Relaxed structures: Fr3Cs3H2F4

In Fr3Cs3H2F4, every F atom was replaced by Cl or Br. Each began in the structure of Fr3Cs3H2F4, and the atoms and the lattice relaxed within its symmetry.

Fr3Cs3H2Cl4 (C2/m), relaxed in PBEsol:
{"group": "C2/m", "cell": {"a": 24.973, "b": 4.783, "c": 8.288, "beta": 109.37}, "sites": [["Cl", "4i", 0.0878, 0.5, 0.9236], ["Cl", "4i", 0.0891, 0, 0.42], ["Cs", "2a", 0, 0, 0], ["Cs", "4i", 0.1752, 0, 0.8436], ["Fr", "2d", 0, 0.5, 0.5], ["Fr", "4i", 0.1784, 0.5, 0.3431], ["H", "4i", 0.2487, 0.5, 0.757]]}

Fr3Cs3H2Br4 (C2/m), relaxed in PBEsol:
{"group": "C2/m", "cell": {"a": 25.848, "b": 4.914, "c": 8.515, "beta": 109.22}, "sites": [["Br", "4i", 0.0898, 0.5, 0.9257], ["Br", "4i", 0.0912, 0, 0.4219], ["Cs", "2a", 0, 0, 0], ["Cs", "4i", 0.1791, 0, 0.8476], ["Fr", "2d", 0, 0.5, 0.5], ["Fr", "4i", 0.1825, 0.5, 0.3468], ["H", "4i", 0.2489, 0.5, 0.7571]]}
